Relaxed structures from a DFT study of interstitial Fe at the 30° Shockley partial in Si (Fd-3m)

They can include metastable forms and reference structures, such as a clean host or a free molecule. Learned potentials proposed many of the starting structures, and made any amorphous part.

The defect in the dipole's cell (FeSi576, charge +2, net moment 2.3 μB), relaxed in r2SCAN:
577
Lattice="20.5541 -18.8822 0.9265 19.5229 18.8822 -0.7957 0 0 15.3992" pbc="T T T"
Si 11.989 9.018 -0.325
Si 27.567 9.829 -0.265
Si 16.501 5.885 -0.154
Si 25.383 6.674 -0.177
Si 25.362 9.023 -0.185
Si 14.236 9.778 -0.213
Si 14.275 12.14 -0.216
Si 16.551 3.529 -0.086
Si 23.228 3.532 -0.074
Si 23.173 5.885 -0.126
Si 18.726 6.664 -0.125
Si 18.708 9.022 -0.14
Si 20.931 9.805 -0.136
Si 20.94 12.163 -0.106
Si 16.503 12.95 -0.112
Si 23.158 12.95 -0.133
Si 16.557 15.316 -0.052
Si 23.193 15.307 -0.064
Si 21.02 2.742 -0.048
Si 18.803 16.108 -0.015
Si 12.378 -0.407 0.14
Si 18.916 -0.395 0.081
Si 14.551 0.391 0.067
Si 21.121 0.388 0.06
Si 25.756 -2.744 0.247
Si 12.421 -2.774 0.266
Si 28.079 -6.668 0.399
Si 10.287 -6.029 0.436
Si 10.282 -3.721 0.436
Si 30.293 -3.462 0.435
Si 30.314 -5.852 0.494
Si 8.047 -6.721 0.555
Si 5.876 -2.769 0.67
Si 32.562 -2.738 0.799
Si 5.951 -0.389 0.847
Si 3.785 0.412 0.943
Si 39.547 -0.407 1.074
Si 37.35 0.395 1.125
Si 32.768 -0.362 1.23
Si 4.062 2.765 1.166
Si 6.33 3.529 1.244
Si 6.372 5.892 1.32
Si 33.097 3.645 1.409
Si 33.131 5.981 1.476
Si 8.621 6.637 1.519
Si 28.7 6.723 1.61
Si 28.688 9.062 1.632
Si 10.864 9.807 1.577
Si 9.184 -0.62 1.716
Si 10.948 2.695 1.68
Si 30.898 2.895 1.653
Si 13.135 5.877 1.679
Si 26.505 5.901 1.737
Si 15.36 9.021 1.735
Si 24.253 9.801 1.749
Si 13.173 3.515 1.761
Si 26.549 3.547 1.787
Si 19.843 5.881 1.809
Si 15.368 6.66 1.757
Si 22.06 6.664 1.799
Si 22.038 9.018 1.786
Si 17.591 9.803 1.782
Si 17.611 12.163 1.813
Si 24.254 12.151 1.774
Si 19.838 12.952 1.828
Si 28.829 -0.37 1.938
Si 24.482 0.393 1.938
Si 17.68 2.744 1.861
Si 24.351 2.747 1.851
Si 19.898 3.526 1.867
Si 19.887 15.31 1.904
Si 22.111 16.109 1.883
Si 15.596 -0.397 2.041
Si 22.276 -0.398 1.976
Si 11.245 0.371 2.038
Si 17.803 0.392 2.003
Si 17.966 -16.113 2.099
Si 20.192 -15.316 2.082
Si 20.18 -3.531 2.112
Si 15.726 -2.75 2.128
Si 22.398 -2.75 2.117
Si 20.242 -12.956 2.155
Si 22.472 -12.176 2.17
Si 15.826 -12.143 2.206
Si 15.824 -9.795 2.232
Si 22.488 -9.815 2.199
Si 18.041 -9.018 2.195
Si 24.72 -9.038 2.245
Si 18.017 -6.665 2.181
Si 24.709 -6.675 2.222
Si 13.57 -5.899 2.244
Si 20.236 -5.886 2.171
Si 13.526 -3.547 2.193
Si 26.894 -3.525 2.214
Si 11.386 -9.056 2.35
Si 26.941 -5.889 2.298
Si 9.168 -2.878 2.327
Si 29.116 -2.697 2.293
Si 30.883 0.639 2.268
Si 29.188 -9.866 2.401
Si 11.374 -6.719 2.372
Si 31.414 -6.7 2.457
Si 6.941 -5.952 2.498
Si 6.96 -3.614 2.546
Si 33.696 -6.077 2.655
Si 33.671 -3.767 2.682
Si 7.254 0.369 2.697
Si 36.052 -2.791 2.837
Fe 33.987 -1.57 2.897
Si 2.715 -0.405 2.861
Si 0.524 0.403 2.916
Si 36.295 -0.402 3.064
Si 34.157 0.628 3.196
Si 7.476 2.708 3.152
Si 34.205 2.95 3.326
Si 32.025 6.73 3.429
Si 9.747 3.432 3.537
Si 9.75 5.822 3.478
Si 29.787 6.035 3.548
Si 11.99 9.019 3.534
Si 29.789 3.726 3.55
Si 11.987 6.64 3.579
Si 27.581 9.815 3.585
Si 14.317 2.737 3.727
Si 27.652 2.774 3.715
Si 16.496 5.88 3.699
Si 23.183 5.884 3.722
Si 18.721 6.663 3.726
Si 25.394 6.677 3.671
Si 18.708 9.021 3.71
Si 25.368 9.028 3.664
Si 14.234 9.786 3.656
Si 20.931 9.806 3.714
Si 14.269 12.151 3.703
Si 20.946 12.165 3.743
Si 16.504 12.943 3.743
Si 23.167 12.952 3.714
Si 27.701 0.407 3.84
Si 21.028 2.743 3.8
Si 16.544 3.523 3.766
Si 23.236 3.53 3.775
Si 16.561 15.302 3.842
Si 23.215 15.311 3.78
Si 18.795 16.108 3.844
Si 18.957 -0.393 3.919
Si 25.528 -0.395 3.911
Si 14.439 0.388 3.949
Si 21.163 0.39 3.898
Si 21.276 -16.112 4.002
Si 23.518 -15.319 4.024
Si 19.058 -2.747 4.027
Si 12.225 -0.425 4.047
Si 16.925 -15.272 4.051
Si 23.576 -12.958 4.1
Si 16.931 -12.921 4.118
Si 19.151 -12.153 4.09
Si 19.152 -9.798 4.118
Si 21.376 -9.024 4.121
Si 21.354 -6.668 4.105
Si 16.904 -5.886 4.107
Si 23.58 -5.893 4.132
Si 16.849 -3.534 4.053
Si 23.526 -3.537 4.065
Si 12.414 -2.77 4.123
Si 25.746 -2.742 4.105
Si 25.819 -12.185 4.163
Si 12.508 -9.821 4.247
Si 25.843 -9.817 4.184
Si 14.714 -9.02 4.168
Si 14.693 -6.671 4.158
Si 28.091 -6.659 4.249
Si 28.084 -9.04 4.299
Si 10.243 -5.908 4.293
Si 30.332 -5.842 4.348
Si 10.223 -3.548 4.3
Si 30.336 -3.449 4.269
Si 8.045 -6.72 4.407
Si 5.917 -2.788 4.511
Si 32.627 -2.741 4.65
Si 6.131 -0.427 4.635
Si 3.923 0.395 4.746
Si 30.945 0.609 4.713
Si 33.005 -0.395 5.032
Si 39.49 -0.406 4.958
Si 37.298 0.414 5.045
Si 4.083 2.759 5.006
Si 6.346 3.522 5.077
Si 6.385 5.891 5.161
Si 33.117 3.659 5.299
Si 33.137 5.99 5.342
Si 30.932 2.865 5.377
Si 8.631 6.646 5.364
Si 10.874 9.839 5.429
Si 10.921 2.682 5.545
Si 13.126 5.865 5.534
Si 28.696 6.729 5.51
Si 28.687 9.066 5.507
Si 13.158 3.499 5.616
Si 26.543 3.551 5.64
Si 26.5 5.904 5.595
Si 15.362 6.65 5.61
Si 22.062 6.664 5.645
Si 15.36 9.011 5.591
Si 22.038 9.017 5.635
Si 17.591 9.798 5.633
Si 24.252 9.799 5.598
Si 24.25 12.148 5.629
Si 28.992 -0.357 5.693
Si 17.685 2.745 5.708
Si 24.346 2.748 5.709
Si 19.902 3.527 5.714
Si 19.846 5.882 5.657
Si 17.615 12.157 5.665
Si 19.842 12.951 5.675
Si 19.9 15.31 5.75
Si 22.125 16.11 5.724
Si 15.632 -0.397 5.846
Si 17.829 0.393 5.824
Si 24.447 0.394 5.832
Si 20.187 -15.31 5.941
Si 22.25 -0.399 5.854
Si 17.958 -16.1 5.973
Si 20.24 -12.951 6.011
Si 22.47 -12.168 6.025
Si 18.043 -9.016 6.049
Si 18.016 -6.664 6.036
Si 20.234 -5.886 6.024
Si 13.533 -3.55 6.041
Si 20.177 -3.532 5.965
Si 15.731 -2.751 5.97
Si 22.394 -2.751 5.971
Si 11.088 0.351 5.987
Si 15.831 -12.139 6.06
Si 15.825 -9.791 6.085
Si 22.49 -9.808 6.051
Si 24.723 -9.031 6.097
Si 24.717 -6.667 6.071
Si 13.576 -5.902 6.087
Si 26.952 -5.877 6.146
Si 26.922 -3.509 6.059
Si 29.161 -2.689 6.131
Si 11.387 -9.058 6.177
Si 11.377 -6.722 6.173
Si 29.2 -9.853 6.25
Si 31.444 -6.66 6.316
Si 9.142 -2.868 6.305
Si 6.935 -5.955 6.353
Si 6.942 -3.618 6.425
Si 33.687 -5.899 6.521
Si 33.739 -3.528 6.6
Si 7.089 0.399 6.649
Si 35.997 -2.762 6.683
Si 2.778 -0.403 6.656
Si 0.583 0.403 6.725
Si 36.16 -0.401 6.947
Si 9.14 -0.616 6.959
Si 7.447 2.728 7.022
Si 33.958 0.422 7.054
Si 34.167 2.789 7.178
Si 9.745 5.831 7.331
Si 32.025 6.738 7.287
Si 9.732 3.444 7.393
Si 29.852 3.549 7.384
Si 29.831 5.912 7.388
Si 11.983 6.648 7.428
Si 11.992 9.028 7.379
Si 27.566 9.83 7.435
Si 16.502 5.884 7.549
Si 25.383 6.674 7.524
Si 25.362 9.023 7.515
Si 14.232 9.806 7.495
Si 14.26 12.175 7.518
Si 27.853 0.422 7.633
Si 14.331 2.737 7.574
Si 27.662 2.768 7.556
Si 16.552 3.528 7.615
Si 23.228 3.532 7.627
Si 23.173 5.885 7.573
Si 18.726 6.664 7.576
Si 18.709 9.021 7.562
Si 20.931 9.806 7.564
Si 20.94 12.163 7.595
Si 16.501 12.95 7.584
Si 23.159 12.951 7.567
Si 23.195 15.308 7.637
Si 25.64 -0.393 7.729
Si 21.02 2.742 7.652
Si 16.562 15.31 7.663
Si 18.803 16.108 7.684
Si 21.291 -16.111 7.846
Si 12.378 -0.407 7.841
Si 18.916 -0.396 7.78
Si 14.551 0.39 7.767
Si 21.122 0.388 7.759
Si 16.864 -15.303 7.912
Si 23.53 -15.32 7.864
Si 23.583 -12.96 7.944
Si 19.135 -12.166 7.943
Si 16.841 -3.532 7.905
Si 23.536 -3.532 7.911
Si 19.05 -2.748 7.878
Si 25.763 -2.743 7.949
Si 16.912 -12.946 7.973
Si 25.825 -12.191 8.007
Si 19.148 -9.808 7.969
Si 25.846 -9.821 8.031
Si 14.708 -9.023 8.021
Si 21.373 -9.028 7.972
Si 14.682 -6.674 8.011
Si 21.358 -6.669 7.954
Si 16.895 -5.885 7.959
Si 23.585 -5.89 7.98
Si 12.421 -2.774 7.966
Si 12.491 -9.801 8.102
Si 28.084 -9.04 8.148
Si 28.088 -6.659 8.101
Si 10.287 -6.028 8.136
Si 10.282 -3.72 8.136
Si 30.33 -3.445 8.14
Si 30.323 -5.836 8.202
Si 8.047 -6.72 8.255
Si 5.877 -2.769 8.37
Si 32.599 -2.717 8.525
Si 5.951 -0.388 8.546
Si 3.785 0.414 8.641
Si 39.555 -0.407 8.771
Si 37.366 0.402 8.83
Si 4.064 2.767 8.866
Si 6.332 3.533 8.943
Si 32.818 -0.378 8.983
Si 6.377 5.897 9.02
Si 33.115 3.615 9.14
Si 33.135 5.955 9.185
Si 8.626 6.649 9.218
Si 28.7 6.722 9.31
Si 28.688 9.061 9.332
Si 10.875 9.839 9.276
Si 9.184 -0.619 9.415
Si 10.949 2.697 9.379
Si 30.908 2.877 9.354
Si 13.136 5.879 9.378
Si 26.505 5.9 9.437
Si 15.357 9.028 9.433
Si 24.253 9.802 9.449
Si 13.173 3.517 9.46
Si 26.55 3.546 9.487
Si 19.844 5.881 9.51
Si 15.367 6.665 9.456
Si 22.061 6.664 9.499
Si 22.038 9.018 9.486
Si 17.589 9.807 9.482
Si 17.608 12.167 9.512
Si 24.254 12.151 9.474
Si 19.836 12.953 9.527
Si 28.832 -0.377 9.642
Si 24.482 0.392 9.636
Si 17.681 2.742 9.561
Si 24.352 2.747 9.55
Si 19.898 3.526 9.567
Si 19.888 15.311 9.603
Si 22.112 16.109 9.583
Si 15.597 -0.397 9.741
Si 22.276 -0.398 9.675
Si 11.244 0.372 9.737
Si 17.804 0.391 9.702
Si 17.967 -16.111 9.805
Si 20.192 -15.315 9.783
Si 20.18 -3.532 9.811
Si 15.726 -2.75 9.828
Si 22.398 -2.751 9.815
Si 20.242 -12.957 9.857
Si 22.472 -12.175 9.871
Si 15.823 -12.148 9.912
Si 15.823 -9.799 9.935
Si 22.488 -9.815 9.899
Si 18.04 -9.02 9.896
Si 24.721 -9.038 9.944
Si 18.017 -6.667 9.881
Si 24.71 -6.676 9.921
Si 13.57 -5.899 9.945
Si 20.235 -5.887 9.87
Si 13.526 -3.546 9.893
Si 26.903 -3.526 9.915
Si 26.941 -5.889 9.998
Si 9.168 -2.877 10.027
Si 29.127 -2.703 9.995
Si 30.89 0.618 9.964
Si 29.2 -9.851 10.1
Si 11.385 -9.054 10.054
Si 11.373 -6.717 10.074
Si 31.45 -6.661 10.159
Si 6.941 -5.951 10.198
Si 6.96 -3.613 10.246
Si 33.698 -5.908 10.358
Si 33.747 -3.543 10.433
Si 7.253 0.37 10.396
Si 36.012 -2.773 10.517
Si 2.718 -0.404 10.56
Si 0.527 0.402 10.615
Si 36.29 -0.419 10.742
Si 34.126 0.386 10.829
Si 7.476 2.709 10.851
Si 34.201 2.767 11.013
Si 32.028 6.723 11.128
Si 9.747 3.434 11.236
Si 29.792 3.722 11.244
Si 9.752 5.825 11.176
Si 29.788 6.03 11.245
Si 11.992 9.026 11.228
Si 11.987 6.646 11.276
Si 14.23 9.808 11.346
Si 27.581 9.815 11.284
Si 14.317 2.737 11.426
Si 27.654 2.772 11.413
Si 16.496 5.88 11.395
Si 23.183 5.884 11.421
Si 18.721 6.664 11.426
Si 25.393 6.677 11.37
Si 18.707 9.023 11.409
Si 25.368 9.027 11.363
Si 20.93 9.807 11.413
Si 14.254 12.178 11.368
Si 20.945 12.166 11.441
Si 16.494 12.951 11.439
Si 23.166 12.953 11.414
Si 27.697 0.404 11.537
Si 21.028 2.743 11.499
Si 16.545 3.523 11.464
Si 23.236 3.529 11.473
Si 16.549 15.311 11.516
Si 23.215 15.311 11.48
Si 18.787 16.107 11.54
Si 18.958 -0.394 11.618
Si 25.525 -0.397 11.61
Si 14.439 0.388 11.648
Si 21.163 0.39 11.597
Si 21.277 -16.112 11.702
Si 16.883 -15.309 11.75
Si 23.518 -15.319 11.723
Si 19.058 -2.748 11.726
Si 12.225 -0.424 11.746
Si 16.919 -12.952 11.817
Si 23.577 -12.959 11.799
Si 19.138 -12.167 11.789
Si 19.147 -9.81 11.818
Si 21.371 -9.031 11.82
Si 21.351 -6.673 11.804
Si 16.904 -5.887 11.807
Si 23.577 -5.896 11.83
Si 16.849 -3.535 11.752
Si 23.524 -3.54 11.763
Si 12.414 -2.769 11.823
Si 25.743 -2.745 11.8
Si 25.818 -12.186 11.862
Si 12.509 -9.827 11.947
Si 25.843 -9.818 11.883
Si 14.714 -9.022 11.868
Si 14.693 -6.672 11.858
Si 28.09 -6.661 11.948
Si 28.083 -9.041 11.997
Si 10.242 -5.905 11.993
Si 30.328 -5.843 12.043
Si 10.223 -3.546 12
Si 30.341 -3.455 11.982
Si 8.045 -6.72 12.106
Si 5.917 -2.788 12.212
Si 6.13 -0.426 12.335
Si 32.624 -2.736 12.352
Si 3.921 0.394 12.447
Si 30.933 0.614 12.421
Si 32.982 -0.407 12.721
Si 39.494 -0.407 12.659
Si 37.303 0.4 12.722
Si 4.083 2.758 12.705
Si 6.345 3.522 12.777
Si 6.384 5.889 12.86
Si 33.131 3.617 12.955
Si 33.142 5.956 13.029
Si 30.932 2.867 13.074
Si 8.63 6.644 13.063
Si 10.873 9.835 13.125
Si 10.92 2.682 13.244
Si 13.126 5.865 13.23
Si 28.696 6.728 13.206
Si 28.687 9.065 13.205
Si 13.158 3.499 13.314
Si 26.542 3.551 13.336
Si 26.5 5.904 13.293
Si 15.362 6.649 13.304
Si 22.062 6.664 13.344
Si 15.36 9.01 13.273
Si 22.037 9.017 13.334
Si 17.589 9.802 13.332
Si 24.252 9.799 13.298
Si 24.249 12.148 13.328
Si 28.985 -0.358 13.39
Si 17.685 2.746 13.407
Si 24.345 2.748 13.408
Si 19.902 3.527 13.413
Si 19.846 5.882 13.355
Si 17.611 12.164 13.358
Si 19.841 12.951 13.374
Si 19.895 15.31 13.444
Si 22.122 16.11 13.423
Si 15.632 -0.397 13.546
Si 17.83 0.393 13.523
Si 24.445 0.393 13.531
Si 20.182 -15.315 13.639
Si 22.249 -0.4 13.554
Si 17.955 -16.113 13.66
Si 20.237 -12.956 13.708
Si 22.466 -12.172 13.723
Si 22.487 -9.811 13.749
Si 18.04 -9.021 13.747
Si 18.015 -6.667 13.735
Si 20.233 -5.888 13.723
Si 13.533 -3.55 13.741
Si 20.176 -3.534 13.664
Si 15.731 -2.75 13.669
Si 22.392 -2.753 13.669
Si 11.088 0.352 13.686
Si 15.827 -12.148 13.754
Si 15.824 -9.799 13.783
Si 24.72 -9.034 13.795
Si 24.713 -6.67 13.77
Si 13.575 -5.901 13.786
Si 26.947 -5.881 13.842
Si 26.91 -3.514 13.758
Si 29.143 -2.692 13.822
Si 29.199 -9.856 13.948
Si 11.386 -9.057 13.873
Si 11.377 -6.721 13.871
Si 31.441 -6.665 14.008
Si 9.142 -2.868 14.005
Si 6.935 -5.955 14.053
Si 6.942 -3.618 14.125
Si 33.685 -5.907 14.211
Si 33.734 -3.539 14.292
Si 7.088 0.398 14.349
Si 35.99 -2.764 14.37
Si 2.775 -0.404 14.359
Si 0.58 0.401 14.426
Si 36.159 -0.404 14.631
Si 9.14 -0.616 14.659
Si 33.958 0.419 14.727
Si 7.446 2.726 14.722
Si 34.16 2.786 14.867
Si 9.743 5.827 15.029
Si 32.026 6.735 14.967
Si 9.731 3.441 15.092
Si 29.848 3.555 15.075
Si 29.83 5.915 15.086
Si 11.982 6.641 15.126
Si 27.849 0.425 15.327
Si 14.33 2.737 15.273
Si 27.659 2.77 15.255
Si 25.637 -0.393 15.429
Si 21.289 -16.113 15.543
Si 16.862 -15.313 15.602
Si 23.529 -15.322 15.563
Si 23.581 -12.962 15.642
Si 19.133 -12.17 15.64
Si 16.841 -3.532 15.604
Si 23.531 -3.533 15.611
Si 19.05 -2.748 15.578
Si 16.91 -12.952 15.667
Si 25.823 -12.194 15.706
Si 19.147 -9.811 15.668
Si 25.842 -9.825 15.729
Si 14.708 -9.024 15.716
Si 21.372 -9.03 15.671
Si 14.682 -6.674 15.71
Si 21.356 -6.671 15.653
Si 16.894 -5.886 15.658
Si 23.583 -5.892 15.679
Si 12.492 -9.803 15.794
Si 28.08 -9.048 15.846
